Relaxed structures from a DFT study of these cases:
- an O vacancy with 2 N in place of 2 O beside it near the interface of amorphous Al2O3 on amorphous InGaZnO4
- an O vacancy near the interface of amorphous Al2O3 on amorphous InGaZnO4

They can include metastable forms and reference structures, such as a clean host or a free molecule. Learned potentials proposed many of the starting structures, and made any amorphous part.

A periodic cell (Al52Ga20In20N2O155Zn20, charge +1, net moment 1 μB), relaxed in r2SCAN:
269
Lattice="11 0 0 0 11 0 0 0 25.6374" pbc="T T T"
Ga 8.338 3.717 0.319
O 7.561 9.491 0.255
O 0.316 9.906 0.272
In 2.566 3.903 0.507
Zn 6.971 0.278 0.739
Zn 3.578 0.552 0.738
O 5.726 7.178 0.7
Ga 5.812 5.296 1.032
In 9.413 9.106 1.048
O 8.97 5.32 1.089
In 3.6 7.512 1.101
O 5.936 3.237 1.201
In 10.956 6.139 1.192
O 1.419 7.701 1.167
O 3.921 5.294 1.43
O 9.112 2.642 1.635
O 3.167 2.223 1.724
Zn 0.021 2.881 1.672
O 3.374 9.819 1.669
O 0.443 0.957 1.764
Zn 1.482 9.615 1.884
O 0.952 4.476 2.198
O 5.901 0.404 2.447
O 9.594 7.575 2.544
O 8.805 10.632 2.457
Ga 5.901 2.243 2.694
O 6.376 5.483 2.902
Zn 8.458 5.824 2.935
Ga 10.386 0.291 3.102
O 4.22 7.598 3.121
Zn 4.42 4.809 3.317
Ga 2.952 2.062 3.532
Zn 8.953 2.886 3.538
O 0.405 9.712 3.556
In 4.305 9.838 3.558
O 0.928 6.717 3.74
O 7.221 2.242 3.994
O 4.678 2.902 3.972
Ga 1.136 4.865 4.047
Ga 10.639 7.994 4.024
O 9.575 4.608 4.129
In 7.348 10.917 4.114
O 3.015 0.394 4.247
Zn 2.727 7.151 4.286
In 5.998 7.173 4.277
O 6.112 9.241 4.325
O 1.639 2.999 4.357
O 10.141 1.45 4.509
O 3.06 5.234 4.589
O 7.925 6.808 5.024
Zn 1.649 10.242 5.047
O 2.969 8.841 5.143
O 8.772 10.081 5.422
Ga 5.88 2.515 5.631
Zn 0.25 2.802 5.703
O 6.32 0.73 5.824
O 10.497 7.998 5.843
In 8.552 4.905 5.92
O 0.808 4.871 5.982
O 5.036 6.738 6.118
In 2.787 4.099 6.426
In 9.777 0.521 6.506
In 8.524 8.287 6.501
O 4.173 2.426 6.606
N 6.869 3.84 6.646
O 0.779 10.701 6.708
Zn 0.21 6.469 6.908
In 3.865 8.223 6.948
O 9.761 2.65 7.002
Zn 2.82 0.94 7.092
O 1.543 2.498 7.22
Zn 5.681 5.31 7.293
O 4.079 10.332 7.34
N 9.376 6.018 7.57
O 1.711 7.661 7.598
In 6.267 10.808 7.655
O 6.979 8.782 7.763
Ga 0.778 9.277 7.901
O 8.344 0.459 8.059
O 3.989 4.583 8.109
In 7.898 2.621 8.242
Ga 4.355 2.71 8.577
O 10.064 9.06 8.607
O 5.995 1.832 8.679
In 0.112 3.073 8.764
O 4.24 8.233 9.043
O 3.311 1.124 9.114
Zn 8.271 5.589 9.164
O 6.18 5.918 9.172
O 1.928 9.719 9.349
Ga 3.842 10.151 9.266
O 10.891 1.103 9.417
O 9.124 3.835 9.49
Zn 2.199 7.567 9.573
In 6.324 8.131 9.677
O 5.685 10.336 9.787
In 9.288 10.955 9.941
Zn 1.593 0.537 10.032
O 1.567 3.914 9.963
Ga 9.954 7.95 10.149
Ga 4.692 5.263 10.198
O 8.25 7.198 10.316
O 4.461 3.405 10.378
O 0.432 6.929 10.361
Zn 6.085 1.217 10.566
O 8.012 1.469 10.575
O 3.211 6.382 10.679
Ga 2.785 3.032 11.162
O 9.771 9.43 11.29
O 2.086 1.417 11.636
In 1.109 5.324 11.58
In 9.066 2.802 11.746
O 3.376 9.355 11.759
O 5.427 5.915 11.888
Ga 4.214 7.484 11.914
Zn 7.501 6.317 12.044
O 5.881 8.473 11.969
O 5.167 1.202 12.227
O 10.847 3.672 12.201
O 8.084 4.557 12.383
Zn 4.973 10.309 12.416
O 2.76 4.266 12.499
O 10.071 1.056 12.76
Ga 0.894 1.252 13.015
Ga 9.791 8.992 13.092
O 8.299 7.788 13.231
Ga 2.279 9.112 13.274
Zn 4.314 4.906 13.366
O 0.532 8.282 13.383
O 3.26 7.351 13.454
O 0.499 5.612 13.605
Ga 5.88 2.044 13.662
O 7.741 2.191 13.713
Ga 6.682 8.46 13.783
O 1.532 10.751 13.869
O 5.829 3.855 13.973
Al 0.003 3.98 14.008
Al 7.711 4.069 14.041
O 6.228 10.209 14.065
O 0.971 2.525 14.295
Al 0.618 6.983 14.614
O 9.486 9.958 14.601
In 9.279 1.091 14.783
O 9.399 3.778 14.825
O 7.451 5.594 15.017
O 3.111 9.236 15.061
O 5.727 7.621 15.219
O 4.118 5.704 15.308
Al 3.636 7.512 15.291
O 5.301 1.468 15.362
O 10.197 7.248 15.6
Al 1.944 10.444 15.616
O 1.963 6.776 15.687
Al 6.166 10.95 15.671
O 3.058 3.41 15.818
Al 5.813 5.706 15.816
Al 8.633 6.503 16.039
Al 1.392 2.525 16.053
O 0.647 4.27 16.068
Al 2.433 5.058 16.062
Al 9.831 8.985 16.057
O 7.809 0.332 16.216
O 2.237 1.002 16.291
Al 4.584 2.777 16.405
O 8.181 8.261 16.354
O 0.476 9.669 16.362
O 10.529 1.879 16.455
Al 9.824 3.584 16.655
O 5.744 4.113 16.756
O 5.527 9.763 16.799
Al 6.511 8.232 16.934
O 8.073 2.815 17.24
O 8.927 5.153 17.177
O 3.949 7.673 17.28
O 6.649 6.401 17.359
Al 7.28 4.331 17.613
O 2.736 10.178 17.699
Al 7.901 1.161 17.778
O 2.514 5.225 17.836
O 4.299 1.946 17.925
Al 4.189 9.314 17.854
Al 2.636 1.063 18.135
O 1.538 2.585 18.056
Al 0.991 9.594 18.075
Al 2.738 6.881 18.336
O 10.319 3.521 18.498
Al 1.163 4.31 18.639
O 1.381 7.959 18.567
O 10.193 9.105 18.565
O 6.489 0.543 18.656
Al 10.892 1.799 18.651
O 6.745 8.508 18.718
O 0.874 0.211 18.842
O 9.327 0.822 18.762
O 0.129 5.753 18.911
Al 7.21 6.793 19.144
Al 9.464 5.051 19.216
O 7.469 4.747 19.327
O 8.948 6.838 19.332
Al 10.702 7.448 19.281
Al 5.121 1.528 19.473
O 4.559 9.354 19.645
Al 9.492 10.312 19.667
Al 6.392 9.98 19.794
O 3.343 0.905 19.894
O 3.47 6.743 19.945
O 1.904 4.242 20.345
O 5.962 6.398 20.359
O 0.462 1.924 20.464
O 5.992 2.811 20.473
O 8.002 10.178 20.522
Al 0.991 0.208 20.73
Al 4.853 7.774 20.744
Al 6.17 4.632 20.787
O 5.574 0.362 20.891
O 2.089 9.768 20.878
O 9.779 4.713 20.951
O 0.113 7.492 21.015
Al 3.775 10.498 20.956
Al 2.964 5.48 21.064
O 10.457 10.382 21.102
Al 1.325 3.006 21.486
O 6.206 8.783 21.483
O 4.395 4.593 21.668
Al 6.6 1.663 21.833
Al 0.064 5.791 21.813
Al 1.678 8.174 21.781
O 3.625 8.215 22.029
Al 7.604 9.617 22.148
O 1.832 6.279 22.16
O 8.276 2.338 22.268
O 7.211 4.858 22.302
Al 8.892 4.183 22.396
O 2.713 2.468 22.535
O 1.022 0.473 22.56
O 0.454 3.977 22.647
O 3.89 10.933 22.784
Al 4.162 3.387 22.948
Al 10.632 10.241 22.886
O 7.001 0.103 23.031
O 9.076 9.083 23.014
O 9.807 5.938 23.112
O 5.623 2.4 23.159
Al 2.494 0.858 23.333
O 0.79 8.855 23.301
Al 6.613 5.765 23.703
O 5.05 6.433 23.682
Al 4.162 7.9 23.652
Al 9.303 7.465 23.779
Al 5.367 10.826 23.776
Al 8.724 1.706 23.88
O 10.028 0.528 24.222
O 9.347 3.526 24.224
O 7.602 7.17 24.22
Al 0.127 3.944 24.342
O 5.362 9.119 24.285
O 4.089 3.489 24.73
O 2.854 8.028 24.805
O 2.19 0.549 25.006
Al 5.741 2.629 25.047
Al 1.065 8.387 25.035
O 6.737 4.605 25.085
O 7.533 1.95 25.199
O 1.027 5.157 25.237
Al 6.568 8.221 25.221
O 5.223 0.805 25.277
O 10.287 7.664 25.256
O 0.634 2.59 25.375
Al 0.476 0.741 25.527

A periodic cell (Al52Ga20In20N2O155Zn20, charge +1, net moment 1 μB), relaxed in r2SCAN:
269
Lattice="11 0 0 0 11 0 0 0 25.6374" pbc="T T T"
Ga 8.327 3.759 0.28
O 7.578 9.485 0.253
O 0.295 9.922 0.26
In 2.598 3.963 0.505
Zn 6.936 0.264 0.682
Zn 3.552 0.575 0.696
O 5.758 7.179 0.721
O 8.991 5.35 1.036
Ga 5.695 5.285 1.131
In 10.975 6.145 1.146
In 3.601 7.527 1.08
O 1.406 7.724 1.146
In 9.425 9.095 1.061
O 5.867 3.248 1.212
O 3.845 5.413 1.31
O 9.131 2.679 1.571
Zn 0.039 2.901 1.639
O 3.35 9.845 1.615
O 3.128 2.235 1.685
O 0.44 0.972 1.761
Zn 1.476 9.634 1.867
O 0.966 4.492 2.193
O 5.853 0.342 2.384
O 8.833 10.618 2.471
Ga 5.853 2.177 2.645
O 9.668 7.543 2.555
O 6.421 5.535 2.943
Zn 8.478 5.821 2.87
Ga 10.402 0.309 3.11
O 4.3 7.731 3.088
Ga 2.922 2.076 3.485
Zn 8.911 2.899 3.459
O 0.409 9.718 3.547
In 4.295 9.909 3.496
O 1.096 6.738 3.776
O 7.244 2.119 3.867
O 4.674 2.718 3.998
Ga 1.375 4.892 3.983
Ga 10.748 7.962 4.013
O 9.444 4.595 4.144
In 7.381 10.959 4.091
O 2.959 0.404 4.196
In 6.054 7.349 4.23
Zn 5.142 4.697 4.274
Zn 2.932 7.117 4.311
O 1.689 3.037 4.405
O 6.069 9.397 4.442
O 10.17 1.498 4.513
O 3.257 5.191 4.644
O 7.932 6.946 5.031
Zn 1.636 10.252 5.031
O 2.947 8.864 5.129
O 8.805 10.136 5.426
Zn 0.105 2.976 5.639
Ga 5.737 2.425 5.666
In 8.296 4.948 5.829
O 10.537 8.027 5.839
O 6.5 0.811 5.934
N 6.325 4.206 5.929
O 0.821 4.9 5.909
O 5.022 6.907 6.067
In 2.731 4.048 6.431
In 9.792 0.577 6.497
In 8.559 8.358 6.49
O 4.075 2.344 6.669
O 0.806 10.72 6.74
Zn 0.149 6.442 6.83
In 3.827 8.312 6.937
O 9.601 2.676 7.029
Zn 2.679 0.924 7.151
O 1.394 2.519 7.203
Zn 5.521 5.425 7.248
O 4.088 10.381 7.368
N 9.304 5.9 7.485
O 1.701 7.635 7.606
In 6.285 10.781 7.671
O 7.016 8.777 7.797
Ga 0.776 9.247 7.888
O 8.412 0.331 8.132
O 3.931 4.571 8.123
In 8.082 2.414 8.546
O 6.074 1.964 8.627
Ga 4.347 2.719 8.58
O 10.087 9.001 8.637
In 0.132 3.111 8.805
O 4.256 8.255 9.049
O 3.301 1.155 9.138
Zn 8.266 5.569 9.121
O 6.171 5.884 9.112
O 1.925 9.732 9.34
Ga 3.838 10.161 9.288
O 10.865 1.144 9.482
Zn 2.207 7.511 9.542
O 9.191 3.854 9.582
In 6.332 8.11 9.674
O 5.683 10.404 9.778
Zn 1.581 0.535 10.045
O 1.606 3.908 9.997
In 9.344 10.879 10.011
Ga 4.709 5.245 10.192
Ga 9.973 7.893 10.177
O 8.258 7.152 10.307
O 4.495 3.385 10.389
O 0.451 6.876 10.37
Zn 6.058 1.257 10.554
O 8.031 1.453 10.583
O 3.24 6.372 10.67
Ga 2.817 3.011 11.185
O 9.796 9.364 11.332
O 2.104 1.4 11.648
In 1.128 5.299 11.617
In 9.101 2.772 11.813
O 3.396 9.353 11.75
O 5.462 5.912 11.864
Ga 4.236 7.486 11.893
O 5.905 8.477 11.94
Zn 7.531 6.294 12.047
O 5.176 1.205 12.229
O 10.888 3.634 12.245
O 8.11 4.536 12.395
Zn 4.988 10.308 12.417
O 2.793 4.253 12.516
O 10.081 1.001 12.756
Ga 0.905 1.233 13.019
O 8.312 7.77 13.239
Ga 9.813 8.965 13.15
Ga 2.299 9.094 13.271
Zn 4.346 4.915 13.365
O 3.294 7.338 13.438
O 0.555 8.262 13.399
O 0.492 5.607 13.621
Ga 5.897 2.038 13.665
O 7.763 2.17 13.709
Ga 6.696 8.448 13.78
O 1.554 10.732 13.86
O 5.854 3.848 13.966
Al 0.032 3.971 14.061
Al 7.728 4.06 14.053
O 6.242 10.198 14.054
O 0.97 2.485 14.312
Al 0.624 6.975 14.64
O 9.507 9.932 14.656
In 9.298 1.061 14.802
O 9.404 3.752 14.836
O 7.466 5.589 15.014
O 3.145 9.226 15.044
O 5.736 7.609 15.206
O 4.138 5.692 15.3
Al 3.662 7.503 15.284
O 5.31 1.457 15.355
O 10.215 7.24 15.641
Al 1.977 10.432 15.606
O 1.99 6.768 15.679
Al 6.172 10.936 15.665
O 3.071 3.4 15.808
Al 5.829 5.693 15.815
O 0.658 4.26 16.03
Al 8.64 6.497 16.048
Al 1.409 2.511 16.061
Al 2.454 5.048 16.053
Al 9.852 8.975 16.149
O 7.808 0.327 16.213
O 2.26 0.991 16.284
O 0.522 9.652 16.346
Al 4.593 2.764 16.401
O 8.182 8.246 16.355
O 10.536 1.865 16.468
Al 9.812 3.563 16.665
O 5.754 4.098 16.747
O 5.535 9.748 16.785
Al 6.516 8.218 16.932
O 8.072 2.803 17.246
O 8.924 5.136 17.176
O 3.96 7.661 17.273
O 6.649 6.387 17.355
Al 7.278 4.319 17.621
O 2.761 10.169 17.688
Al 7.894 1.148 17.78
O 2.515 5.215 17.825
O 4.306 1.941 17.92
Al 4.208 9.3 17.854
O 1.546 2.58 18.039
Al 2.648 1.054 18.13
Al 1.025 9.588 18.056
Al 2.744 6.872 18.329
O 10.325 3.511 18.489
O 10.176 9.094 18.473
O 6.483 0.528 18.647
Al 10.893 1.784 18.63
Al 1.167 4.301 18.638
O 1.383 7.951 18.551
O 9.328 0.804 18.744
O 6.741 8.496 18.712
O 0.881 0.2 18.816
O 0.127 5.744 18.881
Al 7.209 6.783 19.145
Al 9.464 5.046 19.208
O 7.471 4.747 19.328
O 8.951 6.838 19.309
Al 10.706 7.436 19.253
Al 5.122 1.519 19.471
O 4.559 9.344 19.639
Al 9.488 10.286 19.633
Al 6.388 9.967 19.797
O 3.345 0.895 19.882
O 3.467 6.736 19.939
O 1.897 4.238 20.334
O 0.46 1.915 20.434
O 5.958 6.392 20.354
O 5.991 2.809 20.457
O 8.006 10.162 20.505
Al 0.988 0.198 20.707
Al 4.851 7.765 20.746
Al 6.159 4.629 20.798
O 5.574 0.357 20.882
O 9.774 4.715 20.939
O 2.087 9.76 20.851
Al 3.772 10.485 20.95
O 0.114 7.488 20.984
Al 2.957 5.476 21.061
O 10.463 10.351 21.06
Al 1.312 2.996 21.471
O 6.205 8.783 21.467
O 4.386 4.585 21.654
Al 6.599 1.664 21.825
Al 0.058 5.793 21.806
Al 1.673 8.175 21.77
O 3.623 8.225 22.017
O 1.824 6.283 22.148
Al 7.599 9.616 22.14
O 8.27 2.339 22.249
O 7.197 4.86 22.31
Al 8.88 4.191 22.388
O 1.008 0.472 22.525
O 2.704 2.456 22.504
O 0.449 3.976 22.628
O 3.88 10.929 22.77
Al 4.151 3.373 22.93
Al 10.618 10.241 22.86
O 6.995 0.103 23.016
O 9.071 9.08 22.993
O 5.619 2.403 23.138
O 9.8 5.947 23.092
Al 2.477 0.852 23.31
O 0.779 8.862 23.277
Al 4.16 7.914 23.646
Al 6.593 5.756 23.729
O 5.041 6.445 23.658
Al 9.292 7.466 23.771
Al 5.359 10.831 23.762
Al 8.71 1.712 23.869
O 10.012 0.529 24.189
O 9.333 3.537 24.194
O 7.597 7.164 24.213
Al 0.122 3.931 24.324
O 5.375 9.123 24.279
O 4.073 3.476 24.701
O 2.845 8.068 24.781
O 2.16 0.54 24.975
Al 5.734 2.665 25.036
Al 1.061 8.413 25.019
O 6.703 4.59 25.104
O 5.209 0.821 25.249
O 7.515 1.958 25.186
O 1.016 5.147 25.21
O 10.285 7.678 25.237
Al 6.574 8.213 25.228
O 0.606 2.578 25.35
Al 0.454 0.747 25.512

A periodic cell (Al52Ga20In20N2O155Zn20, charge +1, net moment 1 μB), relaxed in r2SCAN:
269
Lattice="11 0 0 0 11 0 0 0 25.6374" pbc="T T T"
O 0.277 9.912 0.249
Ga 8.303 3.728 0.298
O 7.557 9.46 0.268
In 2.562 3.929 0.491
Zn 6.9 0.234 0.683
Zn 3.513 0.577 0.673
O 5.755 7.168 0.777
In 9.419 9.087 1.046
Ga 5.661 5.229 1.101
O 8.964 5.317 1.065
In 10.945 6.13 1.087
In 3.554 7.488 1.077
O 1.383 7.713 1.13
O 5.817 3.171 1.189
O 3.817 5.384 1.268
O 9.102 2.644 1.583
O 3.327 9.854 1.582
O 3.085 2.211 1.691
Zn 0.01 2.886 1.665
O 0.394 0.951 1.762
Zn 1.462 9.627 1.852
O 0.931 4.503 2.17
O 5.845 0.266 2.427
O 9.753 7.516 2.481
O 8.826 10.541 2.531
Ga 5.811 2.127 2.638
O 6.379 5.415 2.883
Zn 8.523 5.797 2.913
Ga 10.402 0.261 3.137
O 4.229 7.75 3.067
Ga 2.89 2.054 3.495
Zn 8.873 2.845 3.472
In 4.239 9.917 3.464
O 0.463 9.707 3.564
O 1.21 6.76 3.828
O 7.199 2.083 3.853
Ga 1.399 4.908 3.941
In 6.083 7.313 3.925
Ga 10.814 7.939 3.937
O 4.651 2.683 3.991
In 7.364 10.913 4.147
O 2.912 0.387 4.222
O 9.458 4.505 4.201
Zn 5.147 4.68 4.305
O 1.637 3.042 4.364
O 10.126 1.438 4.532
Zn 3.038 7.105 4.533
O 3.249 5.147 4.624
O 5.962 9.35 4.579
O 7.961 6.908 4.695
Zn 1.666 10.151 5.126
O 3.087 8.881 5.251
O 8.757 10.068 5.49
Ga 5.777 2.417 5.642
Zn 0.023 2.99 5.583
O 10.516 8.002 5.734
In 8.249 4.992 5.813
O 5.119 6.811 5.822
N 6.323 4.199 5.948
O 0.778 4.879 5.909
O 6.613 0.848 5.967
In 2.705 3.994 6.368
In 8.497 8.189 6.382
In 9.799 0.513 6.526
O 4.128 2.365 6.637
In 4.756 8.686 6.557
Zn 0.215 6.496 6.677
O 0.782 10.651 6.782
O 9.641 2.644 7.044
Zn 2.741 0.943 7.103
O 1.408 2.446 7.111
Zn 5.459 5.433 7.243
O 4.279 10.588 7.284
N 9.102 6.237 7.351
O 6.837 8.823 7.577
O 1.418 7.557 7.734
In 6.446 10.962 7.788
O 3.823 4.585 8.045
Ga 0.808 9.27 8.048
O 8.494 0.397 8.227
Ga 4.36 2.784 8.548
O 6.135 2.076 8.648
In 8.154 2.524 8.575
O 4.349 8.318 8.733
In 0.272 3.002 8.783
O 10.139 9.172 8.863
Zn 2.697 7.273 9.042
O 3.348 1.226 9.101
O 5.957 5.969 9.078
Ga 3.915 10.189 9.122
Zn 9.32 5.703 9.241
O 2.076 9.791 9.319
In 6.344 8.038 9.545
O 0.001 1.118 9.588
O 9.418 3.819 9.603
O 5.7 10.433 9.782
O 1.645 3.925 10
Zn 1.735 0.509 10.129
In 9.423 10.97 10.143
O 8.213 7.187 10.224
Ga 4.737 5.277 10.286
O 10.877 6.489 10.336
Ga 9.916 8.023 10.318
O 4.516 3.428 10.374
Zn 6.065 1.34 10.56
O 8.048 1.537 10.6
O 3.249 6.465 10.624
Ga 2.849 3.053 11.189
O 9.766 9.428 11.491
In 1.068 5.29 11.609
O 2.179 1.442 11.709
In 9.126 2.813 11.848
O 3.402 9.373 11.804
O 5.448 5.943 11.923
Ga 4.223 7.547 11.908
O 5.91 8.489 11.927
Zn 7.53 6.315 11.966
O 5.2 1.233 12.23
O 10.933 3.6 12.295
O 8.131 4.577 12.404
Zn 5.017 10.331 12.375
O 2.804 4.335 12.482
O 10.08 1.012 12.762
Ga 0.908 1.267 13.018
O 8.303 7.752 13.266
Ga 9.797 8.947 13.276
Ga 2.296 9.102 13.288
Zn 4.333 4.962 13.4
O 0.556 8.254 13.415
O 3.291 7.328 13.456
O 0.496 5.612 13.64
Ga 5.904 2.061 13.675
O 7.771 2.198 13.725
Ga 6.673 8.438 13.76
O 1.529 10.741 13.856
O 5.853 3.872 13.968
O 6.25 10.197 14.048
Al 0.049 3.978 14.104
Al 7.73 4.089 14.058
O 0.971 2.48 14.346
Al 0.632 6.977 14.664
In 9.293 1.061 14.816
O 9.515 9.938 14.761
O 9.408 3.772 14.854
O 7.465 5.591 15.043
O 3.139 9.236 15.056
O 5.728 7.607 15.213
O 4.129 5.695 15.329
Al 3.66 7.511 15.297
O 5.299 1.459 15.35
Al 1.965 10.447 15.586
O 1.992 6.772 15.708
O 10.227 7.251 15.672
Al 6.162 10.934 15.654
O 3.068 3.401 15.821
Al 5.823 5.692 15.826
O 0.662 4.264 16.049
Al 8.653 6.499 16.048
Al 1.412 2.511 16.085
Al 2.457 5.05 16.073
O 7.784 0.352 16.216
O 2.26 0.986 16.299
Al 9.863 8.974 16.268
Al 4.59 2.76 16.406
O 8.181 8.226 16.389
O 0.558 9.64 16.357
O 10.529 1.868 16.49
Al 9.796 3.565 16.68
O 5.747 4.091 16.75
O 5.538 9.747 16.785
Al 6.509 8.209 16.933
O 8.918 5.146 17.196
O 8.065 2.815 17.264
O 3.951 7.67 17.286
O 6.616 6.377 17.379
Al 7.264 4.334 17.627
O 2.783 10.184 17.734
Al 7.873 1.158 17.784
O 2.51 5.214 17.844
O 4.303 1.943 17.927
Al 4.222 9.303 17.865
O 1.542 2.576 18.048
Al 2.653 1.056 18.139
Al 1.063 9.593 18.055
Al 2.734 6.875 18.334
O 10.144 9.09 18.405
O 10.321 3.512 18.496
Al 10.879 1.778 18.619
Al 1.152 4.3 18.64
O 1.37 7.956 18.569
O 6.471 0.528 18.659
O 9.311 0.799 18.739
O 6.719 8.494 18.718
O 0.862 0.19 18.816
O 0.115 5.746 18.878
Al 9.45 5.05 19.204
Al 7.193 6.782 19.154
Al 10.693 7.433 19.248
O 7.458 4.751 19.338
O 8.938 6.846 19.318
Al 5.114 1.523 19.479
Al 9.474 10.276 19.611
O 4.554 9.344 19.655
Al 6.377 9.967 19.802
O 3.335 0.907 19.895
O 3.455 6.732 19.945
O 1.876 4.232 20.34
O 0.439 1.902 20.427
O 5.947 6.391 20.372
O 5.98 2.809 20.465
O 8 10.15 20.501
Al 0.973 0.186 20.697
Al 6.15 4.627 20.805
Al 4.838 7.763 20.75
O 5.565 0.356 20.891
O 9.756 4.714 20.933
O 2.084 9.755 20.852
Al 3.762 10.491 20.948
O 0.1 7.486 20.98
O 10.456 10.318 21.037
Al 2.941 5.469 21.062
Al 1.287 2.983 21.465
O 6.191 8.78 21.48
O 4.371 4.582 21.664
Al 6.588 1.658 21.827
Al 0.038 5.787 21.797
Al 1.664 8.165 21.766
O 3.61 8.196 22.027
O 1.8 6.268 22.148
Al 7.59 9.61 22.137
O 8.258 2.328 22.25
O 7.185 4.846 22.321
Al 8.875 4.182 22.388
O 0.983 0.463 22.512
O 2.681 2.445 22.496
O 0.405 3.945 22.623
Al 10.605 10.226 22.846
O 3.863 10.915 22.771
Al 4.131 3.356 22.926
O 6.986 0.091 23.021
O 9.058 9.068 22.986
O 5.602 2.386 23.138
O 9.777 5.933 23.084
Al 2.453 0.839 23.297
O 0.772 8.859 23.267
Al 6.583 5.733 23.742
O 5.03 6.425 23.71
Al 4.147 7.893 23.654
Al 9.269 7.453 23.759
Al 5.346 10.801 23.756
Al 8.688 1.695 23.869
O 9.995 0.516 24.183
O 9.306 3.523 24.207
O 7.582 7.143 24.227
Al 0.095 3.906 24.321
O 5.364 9.099 24.285
O 4.043 3.438 24.696
O 2.827 8.055 24.776
O 2.126 0.537 24.96
Al 5.705 2.62 25.031
Al 1.046 8.406 25.006
O 6.681 4.565 25.119
O 5.19 0.784 25.249
O 7.495 1.927 25.188
O 1.001 5.131 25.178
O 10.272 7.668 25.209
Al 6.551 8.183 25.246
O 0.581 2.57 25.366
Al 0.424 0.738 25.512
